Relaxed structures from a DFT study of a regular O atom near the interface of amorphous HfO2 on amorphous InGaZnO4

They can include metastable forms and reference structures, such as a clean host or a free molecule. Learned potentials proposed many of the starting structures, and made any amorphous part.

A reaction's end (Ga20HHf40In20O160Zn20, charge +1), relaxed in r2SCAN:
261
Lattice="11 0 0 0 11 0 0 0 26.3517" pbc="T T T"
O 7.88 1.082 0.075
O 6.064 8.431 0.12
In 1.733 9.341 0.206
O 4.405 5.734 0.442
O 5.195 0.099 0.475
Ga 0.899 4.361 0.698
O 3.44 8.293 0.677
Zn 5.273 2.041 0.929
In 9.568 2.183 0.875
O 10.423 5.652 0.918
O 0.21 8.014 1.119
O 7.685 9.794 1.53
Zn 7.014 7.574 1.615
O 7.218 5.487 1.67
In 4.826 9.586 1.826
In 1.917 1.067 1.892
In 9.731 9.581 1.88
O 0.768 10.325 1.858
O 0.763 2.855 1.968
O 1.871 5.38 1.973
Zn 7.301 0.616 2.059
O 3.676 2.205 2.119
In 3.655 6.625 2.199
Ga 9.018 5.556 2.256
O 6.548 2.412 2.413
Ga 0.657 6.773 2.438
O 8.815 7.499 2.36
O 9.239 3.703 2.604
O 9.259 0.93 2.694
Zn 6.185 4.251 2.772
O 5.373 7.772 2.794
Zn 2.973 3.813 2.856
O 3.223 10.501 2.886
O 1.989 7.832 3.124
O 5.909 10.843 3.383
O 4.545 4.896 3.457
Ga 1.606 9.614 3.541
Zn 4.411 1.07 3.574
O 10.491 5.954 3.658
Zn 8.178 2.492 3.803
In 0.118 3.86 3.772
O 10.377 9.354 3.984
O 1.226 0.669 4.1
O 2.014 3.99 4.548
O 7.714 5.985 4.535
In 9.157 7.628 4.545
In 10.222 0.441 4.649
In 5.811 7.147 4.741
O 3.686 6.795 4.949
Ga 6.859 10.353 4.85
O 7.3 8.626 5.012
O 6.88 3.223 5.074
O 10.125 2.709 5.187
O 8.212 0.606 5.283
O 3.856 1.837 5.277
O 2.046 9.425 5.428
In 3.666 4.767 5.537
In 2.297 0.572 5.89
Ga 7.31 4.797 5.877
Zn 5.522 2.167 6.044
Ga 3.009 7.989 6.112
O 5.955 0.079 6.31
O 5.669 5.565 6.307
O 9.925 7.598 6.518
O 4.76 8.446 6.718
O 0.093 10.966 6.657
Zn 0.427 8.856 6.792
Ga 10.487 3.184 6.927
Ga 7.741 0.949 7.09
H 0.658 1.252 7.198
O 1.089 2.151 7.407
O 0.064 4.842 7.42
O 8.406 4.833 7.376
O 1.842 7.473 7.415
Ga 4.898 10.11 7.475
O 3.274 4.509 7.563
Ga 9.737 6.16 7.614
O 6.487 2.213 7.724
Zn 5.552 6.916 7.721
O 3.157 10.746 7.668
O 9.236 2.105 7.824
O 8.395 10.501 8.034
Zn 1.748 5.638 8.076
In 10.227 0.231 8.633
O 7.204 7.197 8.686
O 0.544 9.487 8.841
In 7.776 3.449 8.946
O 5.743 10.391 9.049
Zn 1.982 2.263 9.133
Ga 2.341 9.989 9.2
Ga 4.17 4.522 9.256
O 4.495 6.433 9.255
In 7.511 9.122 9.282
Zn 5.467 1.375 9.432
O 10.225 6.673 9.362
O 3.896 2.655 9.513
O 6.066 4.449 9.995
O 3.595 8.905 9.967
O 2.371 5.39 10.087
Ga 10.874 8.301 10.121
O 2.034 0.474 10.187
O 7.128 1.944 10.302
O 10.014 0.942 10.517
Ga 3.129 7.13 10.531
O 8.986 3.952 10.598
In 6.296 6.553 10.573
O 9.246 9.05 10.6
Ga 9.596 5.673 10.8
O 1.312 2.757 10.906
O 1.383 7.89 11.09
O 6.431 8.735 11.087
Ga 4.87 9.813 11.096
O 4.982 0.643 11.272
In 8.204 0.624 11.426
In 3.338 1.839 11.54
Zn 0.634 0.598 11.606
Ga 1.674 4.406 11.622
O 8.154 6.434 11.625
Zn 6.714 3.323 11.72
O 10.977 5.199 11.906
O 4.503 6.727 11.869
O 3.471 3.91 12.108
In 9.825 3.198 12.456
In 8.572 8.432 12.579
O 0.228 9.916 12.555
O 4.191 9.39 12.775
O 7.883 2.154 12.915
Ga 4.42 5.216 12.893
Ga 1.041 8.307 12.979
O 6.153 4.527 13.131
O 7.969 10.459 13.06
O 10.752 1.542 13.215
O 2.563 0.973 13.259
O 1.994 6.668 13.447
O 10.371 7.458 13.355
Zn 5.5 8.252 13.489
O 1.168 3.893 13.571
Zn 7.738 5.771 13.72
O 7.191 7.603 13.847
O 9.37 4.582 13.98
Zn 10.292 10.699 13.989
Hf 0.211 5.696 14.129
Zn 3.252 10.312 14.142
Hf 1.425 2.112 14.468
Hf 7.404 0.95 14.655
O 4.234 5.5 14.718
O 1.828 8.844 14.728
O 5.641 2.245 15.073
Hf 2.972 7.123 15.268
O 4.692 8.203 15.317
Hf 5.649 4.224 15.405
O 8.969 10.869 15.395
O 0.664 0.306 15.511
O 8.423 2.344 15.733
O 7.331 5.18 15.666
O 6.074 10.817 15.735
O 2.879 2.61 15.827
O 1.634 5.635 15.828
O 0.087 2.791 15.918
O 10.184 6.003 15.904
O 3.327 10.731 16.035
Hf 9.175 4.257 16.2
Hf 4.513 1.248 16.526
Hf 10.002 1.156 16.579
Hf 1.299 9.728 16.718
Hf 5.832 9.018 16.771
O 7.513 8.038 16.925
O 2.388 7.847 17.129
O 10.793 8.252 17.124
O 5.368 4.279 17.335
Hf 0.586 6.403 17.442
Hf 1.762 3.354 17.469
O 10.877 4.332 17.646
O 10.483 10.6 17.824
O 5.081 7.396 17.907
O 5.849 1.467 18.029
O 8.3 4.618 17.965
Hf 9.036 8.751 18.136
Hf 6.746 6.104 18.152
O 9.331 1.987 18.299
O 3.465 2.273 18.25
O 2.254 10.261 18.341
O 2.109 5.14 18.546
O 5.098 9.919 18.508
O 1.024 1.976 18.642
O 7.961 10.404 18.556
Hf 3.544 8.494 19.006
Hf 5.209 3.209 19.145
O 8.115 7.182 19.197
Hf 9.828 3.791 19.31
O 10.59 6.12 19.318
Hf 9.666 0.429 19.639
Hf 6.309 0.25 19.736
Hf 2.556 0.84 19.672
O 5.846 5.284 19.702
O 1.667 7.77 19.681
O 9.981 8.911 19.975
O 6.841 2.499 20.147
O 4.556 1.274 20.361
Hf 1.392 5.764 20.37
O 0.51 0.169 20.605
O 8.647 4.792 20.558
O 2.994 9.924 20.606
O 0.435 4.029 20.718
O 4.269 7.595 20.651
O 9.69 2.209 20.759
O 4.161 3.83 20.784
O 8.107 0.177 20.918
Hf 9.268 6.716 20.91
Hf 0.801 9.12 21.031
O 2.272 1.992 21.374
O 5.983 9.928 21.433
Hf 4.683 5.719 21.582
Hf 7.523 3.539 21.715
O 0.176 7.028 21.748
O 7.896 7.846 21.849
Hf 0.384 2.235 21.86
O 2.559 5.931 21.983
Hf 4.185 9.224 22.242
Hf 4.124 2.334 22.31
O 6.526 5.211 22.283
Hf 7.894 9.794 22.39
O 2.087 8.69 22.597
O 10.064 9.562 22.567
O 4.038 0.223 22.831
O 6.16 2.417 22.863
O 8.977 5.696 22.876
O 5.096 7.398 23.084
O 8.706 2.921 23.24
O 4.163 4.292 23.207
O 0.616 0.823 23.448
Hf 1.547 6.963 23.444
O 0.411 3.404 23.506
Hf 7.255 6.744 23.544
O 8.515 0.138 24.015
O 7.252 8.777 24.117
O 3.26 2.115 24.282
Hf 9.71 4.428 24.317
Hf 10.399 10.431 24.36
O 3.959 9.273 24.511
O 6.126 0.321 24.574
Hf 7.308 2.017 24.57
O 0.11 6.03 24.605
O 2.972 6.354 24.705
Hf 4.13 0.247 24.855
O 5.898 5.855 24.874
O 0.619 8.641 24.872
Hf 1.214 2.082 24.989
Hf 4.033 4.372 25.172
O 8.485 6.37 25.286
Hf 4.595 7.439 25.315
O 8.267 3.618 25.604
O 5.599 3.075 25.685
Hf 7.286 10.039 25.785
O 10.802 0.83 25.92
O 10.764 3.381 25.912
Hf 10.166 7.295 25.855
O 9.312 9.267 25.888
O 2.287 3.703 25.997
O 2.391 0.393 26.114
Zn 6.958 4.928 26.197

A reaction's end (Ga20HHf40In20O160Zn20, charge +1), relaxed in r2SCAN:
261
Lattice="11 0 0 0 11 0 0 0 26.3517" pbc="T T T"
O 7.851 1.106 0.088
O 6.047 8.443 0.124
In 1.713 9.358 0.24
O 4.388 5.755 0.437
O 5.174 0.114 0.484
Ga 0.885 4.38 0.708
O 3.428 8.314 0.694
Zn 5.249 2.063 0.893
In 9.559 2.192 0.856
O 10.398 5.642 0.887
O 0.21 8.01 1.138
O 7.679 9.802 1.521
Zn 6.974 7.546 1.602
O 7.189 5.453 1.665
In 4.807 9.607 1.85
In 1.929 1.082 1.897
In 9.718 9.543 1.855
O 0.764 10.349 1.918
Zn 7.275 0.617 2.049
O 0.754 2.868 1.983
O 1.849 5.418 1.99
O 3.646 2.262 2.078
Ga 9.004 5.554 2.221
In 3.651 6.636 2.198
O 8.778 7.477 2.322
O 6.41 2.363 2.499
Ga 0.669 6.821 2.497
O 9.211 3.708 2.605
O 9.215 0.971 2.672
Zn 6.187 4.253 2.828
O 5.356 7.782 2.805
Zn 2.935 3.84 2.866
O 3.24 10.578 2.921
O 1.998 7.888 3.168
O 5.908 10.821 3.387
Zn 4.564 1.231 3.505
O 4.52 4.91 3.459
O 10.472 5.961 3.645
Ga 1.673 9.681 3.614
Zn 8.168 2.488 3.804
In 0.086 3.868 3.782
O 10.275 9.334 3.943
O 1.224 0.65 4.219
In 10.163 0.413 4.535
O 7.672 5.995 4.516
In 9.105 7.618 4.532
O 1.981 3.971 4.573
In 5.77 7.154 4.759
Ga 6.833 10.349 4.87
O 6.899 3.272 5.045
O 3.651 6.787 4.98
O 7.268 8.621 5.056
O 3.948 2.006 5.221
O 10.171 2.63 5.176
O 8.174 0.621 5.274
In 3.666 4.74 5.54
O 2.028 9.48 5.517
In 2.431 0.779 5.929
Ga 7.315 4.829 5.889
Zn 5.603 2.188 6.059
Ga 2.984 8.001 6.132
O 5.928 0.085 6.319
O 5.656 5.558 6.311
O 9.933 7.461 6.474
O 10.638 10.646 6.571
H 0.397 0.232 6.708
O 4.742 8.436 6.731
Zn 0.389 8.723 6.8
Ga 10.676 2.971 6.919
Ga 7.796 0.937 7.105
O 1.068 1.756 7.437
O 0.114 4.682 7.428
O 8.375 4.849 7.398
O 1.825 7.415 7.426
Ga 4.911 10.093 7.491
O 3.28 4.434 7.564
Ga 9.811 6.03 7.583
O 6.54 2.205 7.725
Zn 5.54 6.907 7.727
O 3.194 10.782 7.677
O 9.278 2.091 7.824
Zn 1.764 5.573 8.091
O 8.397 10.569 8.172
In 10.272 0.318 8.7
O 7.176 7.2 8.699
O 0.568 9.532 8.81
In 7.812 3.446 8.942
Zn 2.016 2.182 9.088
O 5.745 10.37 9.07
O 4.491 6.393 9.248
Ga 2.373 9.986 9.199
Ga 4.186 4.48 9.259
O 10.278 6.635 9.318
In 7.53 9.105 9.299
Zn 5.5 1.351 9.431
O 3.924 2.607 9.499
O 3.624 8.88 9.943
O 6.078 4.427 9.996
O 2.376 5.365 10.08
Ga 10.904 8.288 10.067
O 2.084 0.426 10.245
O 7.149 1.944 10.298
Ga 3.139 7.107 10.516
O 10.018 0.967 10.602
O 9.029 3.944 10.573
In 6.306 6.532 10.573
O 9.285 9.011 10.589
Ga 9.636 5.664 10.781
O 1.345 2.721 10.865
O 1.398 7.888 11.063
O 6.458 8.727 11.108
Ga 4.888 9.798 11.09
O 5.038 0.628 11.3
In 8.17 0.595 11.428
In 3.369 1.809 11.531
Zn 0.667 0.585 11.643
Ga 1.691 4.363 11.598
O 8.183 6.412 11.601
Zn 6.695 3.3 11.716
O 0.004 5.171 11.894
O 4.514 6.712 11.858
O 3.506 3.889 12.068
In 9.82 3.16 12.424
In 8.601 8.404 12.568
O 0.245 9.908 12.575
O 4.197 9.368 12.765
O 7.875 2.133 12.917
Ga 4.424 5.202 12.883
Ga 1.055 8.296 12.966
O 6.159 4.514 13.125
O 8.03 10.438 13.077
O 10.769 1.546 13.245
O 2.583 0.964 13.259
O 10.394 7.431 13.336
O 2.014 6.668 13.438
Zn 5.517 8.234 13.476
O 1.225 3.884 13.555
Zn 7.76 5.744 13.691
O 7.208 7.575 13.825
O 9.396 4.555 13.96
Zn 10.28 10.694 13.987
Hf 0.236 5.671 14.106
Zn 3.265 10.297 14.137
Hf 1.447 2.108 14.465
Hf 7.424 0.95 14.667
O 4.241 5.491 14.707
O 1.84 8.835 14.73
O 5.66 2.244 15.084
Hf 2.983 7.119 15.263
O 4.71 8.192 15.31
Hf 5.66 4.223 15.402
O 8.983 10.869 15.418
O 0.682 0.302 15.52
O 7.348 5.166 15.639
O 8.449 2.343 15.732
O 6.087 10.817 15.738
O 2.903 2.606 15.83
O 1.651 5.626 15.823
O 0.12 2.796 15.92
O 10.202 5.997 15.88
O 3.348 10.719 16.032
Hf 9.184 4.261 16.186
Hf 4.522 1.244 16.527
Hf 10.028 1.16 16.584
Hf 1.308 9.722 16.713
Hf 5.833 9.02 16.767
O 7.517 8.045 16.924
O 2.396 7.843 17.128
O 10.796 8.253 17.12
O 5.388 4.296 17.337
Hf 0.589 6.401 17.426
Hf 1.77 3.357 17.461
O 10.88 4.336 17.643
O 10.486 10.6 17.834
O 5.083 7.402 17.91
O 5.856 1.474 18.033
O 8.306 4.632 17.953
Hf 9.041 8.761 18.134
Hf 6.746 6.11 18.158
O 9.338 1.993 18.299
O 3.472 2.281 18.253
O 2.261 10.266 18.338
O 2.11 5.145 18.544
O 5.101 9.926 18.508
O 1.031 1.976 18.632
O 7.964 10.41 18.565
Hf 3.547 8.501 19.003
Hf 5.213 3.218 19.144
O 8.115 7.194 19.198
Hf 9.827 3.801 19.304
O 10.593 6.129 19.312
Hf 9.662 0.437 19.64
Hf 6.31 0.256 19.737
Hf 2.557 0.848 19.669
O 5.846 5.296 19.708
O 1.672 7.779 19.684
O 9.981 8.911 19.98
O 6.843 2.512 20.151
O 4.558 1.281 20.365
Hf 1.39 5.771 20.362
O 8.643 4.804 20.548
O 0.507 0.177 20.607
O 2.993 9.932 20.607
O 0.434 4.036 20.716
O 4.269 7.606 20.652
O 9.688 2.219 20.757
O 4.162 3.837 20.784
O 8.105 0.186 20.926
Hf 9.268 6.728 20.905
Hf 0.805 9.127 21.024
O 2.271 1.999 21.374
O 5.981 9.935 21.439
Hf 4.68 5.729 21.581
Hf 7.527 3.555 21.715
O 0.174 7.038 21.746
Hf 0.382 2.243 21.859
O 7.898 7.854 21.854
O 2.556 5.942 21.979
Hf 4.183 9.233 22.241
Hf 4.122 2.342 22.311
O 6.519 5.219 22.287
Hf 7.891 9.8 22.395
O 2.08 8.704 22.6
O 10.056 9.57 22.575
O 4.03 0.235 22.835
O 6.16 2.427 22.866
O 8.971 5.69 22.869
O 5.089 7.407 23.085
O 8.71 2.923 23.237
O 4.154 4.3 23.205
Hf 1.543 6.974 23.437
O 0.61 0.831 23.455
O 0.412 3.411 23.507
Hf 7.252 6.75 23.546
O 8.508 0.145 24.033
O 7.244 8.786 24.122
O 3.258 2.128 24.296
Hf 9.709 4.436 24.314
Hf 10.4 10.432 24.364
O 3.952 9.28 24.51
O 6.114 0.333 24.584
Hf 7.311 2.018 24.558
O 0.106 6.04 24.596
O 2.966 6.36 24.701
Hf 4.118 0.25 24.857
O 5.891 5.872 24.877
O 0.619 8.652 24.892
Hf 1.209 2.091 24.993
Hf 4.01 4.392 25.167
O 8.483 6.38 25.275
Hf 4.587 7.451 25.315
O 8.268 3.619 25.6
O 5.602 3.116 25.685
Hf 7.277 10.042 25.789
O 10.795 0.832 25.929
O 10.765 3.383 25.912
Hf 10.164 7.288 25.858
O 9.309 9.266 25.894
O 2.271 3.725 26.003
O 2.379 0.399 26.122
Zn 6.917 4.895 26.192

A reaction's end (Ga20HHf40In20O160Zn20, charge +1), relaxed in HSE06:
261
Lattice="11 0 0 0 11 0 0 0 26.3517" pbc="T T T"
O 7.894 1.096 0.076
O 6.068 8.446 0.121
In 1.727 9.344 0.213
O 4.393 5.752 0.433
O 5.194 0.105 0.486
Ga 0.898 4.352 0.7
O 3.436 8.308 0.668
Zn 5.272 2.044 0.937
In 9.584 2.16 0.88
O 10.436 5.657 0.905
O 0.196 8.017 1.119
O 7.724 9.799 1.51
Zn 7.007 7.552 1.603
O 7.224 5.471 1.66
In 4.829 9.582 1.814
In 1.922 1.056 1.892
In 9.738 9.548 1.89
O 0.766 10.319 1.861
O 0.785 2.85 1.977
O 1.872 5.381 1.965
Zn 7.307 0.611 2.057
O 3.667 2.193 2.129
Ga 9.027 5.547 2.231
In 3.649 6.63 2.181
O 6.543 2.41 2.426
Ga 0.654 6.765 2.426
O 8.805 7.481 2.363
O 9.258 3.704 2.59
O 9.255 0.952 2.709
Zn 6.184 4.253 2.78
O 5.364 7.766 2.779
Zn 2.972 3.809 2.857
O 3.227 10.488 2.869
O 1.986 7.827 3.101
O 5.922 10.822 3.378
O 4.536 4.906 3.452
Ga 1.624 9.609 3.528
Zn 4.415 1.046 3.569
O 10.493 5.943 3.642
Zn 8.188 2.502 3.794
In 0.122 3.859 3.769
O 10.339 9.343 3.979
O 1.222 0.635 4.101
O 2.014 3.999 4.548
O 7.702 5.975 4.542
In 9.138 7.611 4.54
In 10.22 0.423 4.641
In 5.809 7.137 4.718
O 3.693 6.817 4.94
Ga 6.865 10.34 4.851
O 7.285 8.608 4.998
O 6.89 3.216 5.086
O 10.145 2.7 5.178
O 8.225 0.574 5.298
O 3.861 1.771 5.286
O 2.04 9.41 5.413
In 3.645 4.809 5.524
In 2.292 0.54 5.883
Ga 7.294 4.795 5.886
Zn 5.528 2.147 6.042
Ga 3.013 7.996 6.112
O 5.967 0.062 6.311
O 5.658 5.575 6.289
O 9.916 7.559 6.502
O 4.748 8.448 6.725
O 0.091 10.951 6.656
Zn 0.418 8.823 6.782
Ga 10.495 3.153 6.922
Ga 7.743 0.932 7.094
H 0.663 1.233 7.197
O 1.085 2.127 7.407
O 0.048 4.814 7.42
O 8.376 4.833 7.394
O 1.834 7.448 7.383
O 3.283 4.515 7.543
Ga 4.897 10.109 7.472
Ga 9.73 6.132 7.609
O 6.496 2.194 7.728
Zn 5.541 6.917 7.718
O 3.147 10.718 7.657
O 9.236 2.094 7.822
Zn 1.742 5.619 8.067
O 8.385 10.491 8.053
In 10.222 0.198 8.616
O 7.173 7.218 8.699
O 0.54 9.461 8.835
In 7.773 3.429 8.951
O 5.735 10.383 9.044
Zn 1.995 2.243 9.128
Ga 4.171 4.522 9.243
Ga 2.332 9.979 9.197
O 4.483 6.424 9.252
In 7.496 9.126 9.3
Zn 5.469 1.367 9.444
O 10.201 6.644 9.361
O 3.898 2.667 9.512
O 6.071 4.456 9.982
O 3.575 8.899 9.983
O 2.362 5.383 10.083
Ga 10.865 8.272 10.107
O 2.027 0.467 10.169
O 7.124 1.94 10.316
O 10.015 0.905 10.488
Ga 3.122 7.117 10.532
O 8.949 3.939 10.636
In 6.281 6.559 10.566
O 9.243 9.017 10.594
Ga 9.57 5.66 10.808
O 1.328 2.746 10.904
O 1.368 7.874 11.084
O 6.414 8.737 11.086
Ga 4.852 9.806 11.104
O 4.942 0.636 11.259
In 8.232 0.663 11.44
In 3.329 1.851 11.538
Zn 0.629 0.604 11.593
Ga 1.663 4.398 11.613
O 8.132 6.432 11.62
Zn 6.742 3.359 11.714
O 10.962 5.184 11.9
O 4.493 6.71 11.855
O 3.452 3.91 12.125
In 9.82 3.223 12.5
In 8.574 8.438 12.563
O 0.24 9.924 12.558
O 4.2 9.396 12.79
O 7.89 2.168 12.927
Ga 4.411 5.216 12.894
Ga 1.03 8.309 12.97
O 7.989 10.473 13.043
O 6.142 4.535 13.143
O 10.751 1.558 13.204
O 2.562 0.994 13.256
O 10.364 7.463 13.341
O 1.984 6.684 13.45
Zn 5.52 8.29 13.52
O 1.147 3.902 13.577
Zn 7.722 5.793 13.732
O 7.212 7.633 13.843
O 9.365 4.606 13.993
Zn 10.301 10.713 13.987
Hf 0.211 5.71 14.129
Zn 3.232 10.326 14.135
Hf 1.423 2.12 14.47
Hf 7.407 0.961 14.663
O 4.231 5.511 14.717
O 1.823 8.851 14.73
O 5.643 2.257 15.094
Hf 2.97 7.141 15.266
O 4.7 8.205 15.336
Hf 5.642 4.236 15.414
O 8.967 10.886 15.39
O 0.661 0.313 15.508
O 8.432 2.354 15.734
O 7.326 5.181 15.669
O 6.074 10.824 15.737
O 2.874 2.615 15.832
O 1.633 5.661 15.821
O 0.097 2.791 15.929
O 10.19 6.007 15.907
O 3.321 10.747 16.033
Hf 9.169 4.271 16.203
Hf 4.513 1.25 16.535
Hf 10.002 1.161 16.58
Hf 1.306 9.735 16.72
Hf 5.84 9.024 16.787
O 7.516 8.036 16.945
O 2.393 7.858 17.129
O 10.8 8.256 17.132
O 5.376 4.296 17.345
Hf 0.588 6.405 17.439
Hf 1.76 3.352 17.475
O 10.875 4.335 17.649
O 10.489 10.604 17.813
O 5.093 7.41 17.924
O 5.849 1.474 18.037
O 8.303 4.625 17.969
Hf 9.044 8.752 18.143
O 3.47 2.28 18.249
Hf 6.75 6.111 18.171
O 9.339 1.978 18.303
O 2.262 10.264 18.346
O 2.098 5.146 18.542
O 5.098 9.93 18.507
O 7.965 10.401 18.557
O 1.036 1.982 18.653
Hf 3.547 8.504 19.015
Hf 5.213 3.212 19.15
O 8.13 7.189 19.212
Hf 9.833 3.774 19.309
O 10.594 6.133 19.322
Hf 9.68 0.41 19.643
Hf 6.317 0.258 19.739
Hf 2.561 0.843 19.678
O 5.849 5.287 19.713
O 1.675 7.773 19.685
O 9.992 8.969 19.969
O 6.839 2.503 20.16
O 4.558 1.279 20.363
Hf 1.385 5.769 20.366
O 0.532 0.175 20.61
O 8.654 4.777 20.556
O 3.001 9.925 20.608
O 9.716 2.192 20.749
O 0.43 4.034 20.718
O 4.268 7.601 20.659
O 4.177 3.832 20.793
O 8.111 0.177 20.915
Hf 9.268 6.694 20.917
Hf 0.812 9.125 21.03
O 2.282 2 21.377
O 5.994 9.93 21.432
Hf 4.679 5.724 21.591
Hf 7.51 3.556 21.724
O 0.177 7.038 21.742
Hf 0.393 2.234 21.858
O 7.92 7.846 21.86
O 2.554 5.93 21.977
Hf 4.196 9.228 22.242
Hf 4.129 2.334 22.314
O 6.521 5.227 22.289
Hf 7.904 9.794 22.386
O 2.092 8.691 22.596
O 10.071 9.571 22.571
O 4.052 0.229 22.837
O 6.163 2.43 22.878
O 8.97 5.682 22.869
O 5.1 7.404 23.084
O 8.707 2.923 23.228
O 4.16 4.293 23.21
Hf 1.554 6.966 23.436
O 0.616 0.83 23.451
O 0.407 3.397 23.512
Hf 7.258 6.752 23.548
O 8.515 0.138 24.018
O 7.249 8.787 24.111
O 3.261 2.11 24.289
Hf 9.713 4.427 24.311
Hf 10.403 10.433 24.36
O 3.971 9.278 24.501
O 6.13 0.337 24.594
Hf 7.319 2.021 24.567
O 0.113 6.035 24.587
O 2.979 6.364 24.696
Hf 4.135 0.247 24.858
O 5.9 5.874 24.88
O 0.632 8.648 24.88
Hf 1.216 2.084 24.987
Hf 4.024 4.388 25.169
O 8.499 6.379 25.27
Hf 4.598 7.452 25.313
O 8.263 3.626 25.575
O 5.593 3.106 25.708
Hf 10.175 7.299 25.839
Hf 7.303 10.044 25.779
O 10.811 0.829 25.92
O 10.756 3.372 25.923
O 9.32 9.259 25.862
O 2.279 3.711 25.987
O 2.392 0.384 26.12
Zn 6.936 4.899 26.19
